Relaxed crystal structures

CsAu3Se2 (P-3m1), relaxed in r2SCAN:
{"group": "P-3m1", "cell": {"a": 6.377, "c": 5.362}, "sites": [["Cs", "1a", 0, 0, 0], ["Au", "3f", 0.5, 0, 0.5], ["Se", "2d", "1/3", "2/3", 0.1985]]}

CsRb3Se2 (P-4m2), relaxed in r2SCAN:
{"group": "P-4m2", "cell": {"a": 5.768, "c": 8.156}, "sites": [["Cs", "1a", 0, 0, 0], ["Rb", "1b", 0.5, 0.5, 0], ["Rb", "1c", 0.5, 0.5, 0.5], ["Rb", "1d", 0, 0, 0.5], ["Se", "2g", 0, 0.5, 0.2578]]}

CsNa3Se2 (R-3m), relaxed in r2SCAN:
{"group": "R-3m", "cell": {"a": 4.939, "c": 54.312}, "sites": [["Cs", "6c", 0, 0, 0.3065], ["Na", "6c", 0, 0, 0.0779], ["Na", "6c", 0, 0, 0.4472], ["Na", "6c", 0, 0, 0.1849], ["Se", "6c", 0, 0, 0.3932], ["Se", "6c", 0, 0, 0.1313]]}

Cs2Ba9Se9 (I4/mmm), relaxed in r2SCAN:
{"group": "I4/mmm", "cell": {"a": 4.698, "c": 77.347}, "sites": [["Cs", "4e", 0, 0, 0.2196], ["Ba", "2b", 0, 0, 0.5], ["Ba", "4e", 0, 0, 0.0429], ["Ba", "4e", 0, 0, 0.4143], ["Ba", "4e", 0, 0, 0.1288], ["Ba", "4e", 0, 0, 0.3291], ["Se", "2a", 0, 0, 0], ["Se", "4e", 0, 0, 0.457], ["Se", "4e", 0, 0, 0.086], ["Se", "4e", 0, 0, 0.371], ["Se", "4e", 0, 0, 0.1721]]}

CsK3Se2 (P-3m1), relaxed in r2SCAN:
{"group": "P-3m1", "cell": {"a": 5.448, "c": 19.188}, "sites": [["Cs", "2d", "1/3", "2/3", 0.0725], ["K", "2d", "2/3", "1/3", 0.2122], ["K", "2c", 0, 0, 0.3266], ["K", "2d", "1/3", "2/3", 0.4421], ["Se", "2c", 0, 0, 0.1526], ["Se", "2d", "2/3", "1/3", 0.3847]]}
